Relaxed point defects in LiAlSe2 (Pna21)

Each is one defect in a periodic cell, named by the atoms that it adds and removes. Nearby atoms may have rearranged, and its site needn't be the most stable one. Unless it was free, the lattice is the bulk crystal's, which may come from another functional.

One Al vacancy (Al15Li16Se32, net moment 1 μB), relaxed in r2SCAN:
63
Lattice="-6.8572 -8.2783 6.5615 0 -16.5567 13.123 13.7144 16.5567 0" pbc="T T T"
Se 3.907 3.25 2.435
Se 10.732 11.444 2.406
Al -0.4 -0.983 3.24
Li 2.92 1.027 3.208
Al 6.236 7.503 3.23
Li 9.635 9.329 3.449
Se 3.104 -3.289 5.639
Se 9.851 5.098 5.644
Se -0.371 -0.981 5.654
Se 2.83 1.162 5.762
Se 6.221 2.998 5.813
Se -0.625 -5.228 5.858
Se -4.089 -7.146 6.046
Li 3.999 -1.018 6.521
Al 0.364 -7.274 6.571
Al -2.911 -5.204 6.601
Li 0.671 -3.109 6.642
Al 7.364 1.031 6.563
Al 3.943 3.11 6.567
Li 7.536 5.008 6.589
Li 10.819 7.281 6.59
Se 3.809 -5.084 8.872
Se 10.721 3.14 8.885
Se 0.397 -7.326 8.97
Se 7.254 0.959 8.956
Se -6.199 -11.304 9.088
Se -2.763 -9.452 9.119
Se 4.028 -1.088 9.084
Se 0.55 -2.842 9.271
Al -3.916 -11.42 9.804
Li 2.825 -7.277 9.767
Li -0.582 -5.107 9.825
Al 2.889 -3.057 9.81
Al 6.306 -1.049 9.836
Li 9.631 1.019 9.783
Al -0.496 -9.349 9.853
Li 6.256 3.136 9.855
Se -0.806 -14.272 12.2
Se 3.033 -11.462 12.231
Se 9.906 -3.124 12.25
Se 6.316 -1.007 12.236
Se -0.449 -9.255 12.254
Se 2.769 -7.157 12.327
Se 6.205 -5.264 12.25
Se 9.45 0.998 12.326
Al -3.028 -13.681 13.035
Li 4.069 -9.28 13.011
Al 7.394 -7.206 12.999
Al 3.944 -5.2 13.052
Li 7.465 -3.135 13.085
Li 10.847 -0.939 13.135
Li 0.746 -11.279 13.155
Se 7.36 -7.216 15.387
Se 0.61 -15.615 15.484
Se 4 -9.349 15.565
Se -6.185 -19.581 15.68
Se -2.72 -17.679 15.662
Se 0.633 -11.288 15.67
Li -0.601 -13.511 16.219
Li 6.238 -5.176 16.294
Al -3.886 -19.642 16.399
Al 2.931 -11.328 16.407
Se 6.229 -8.396 18.714
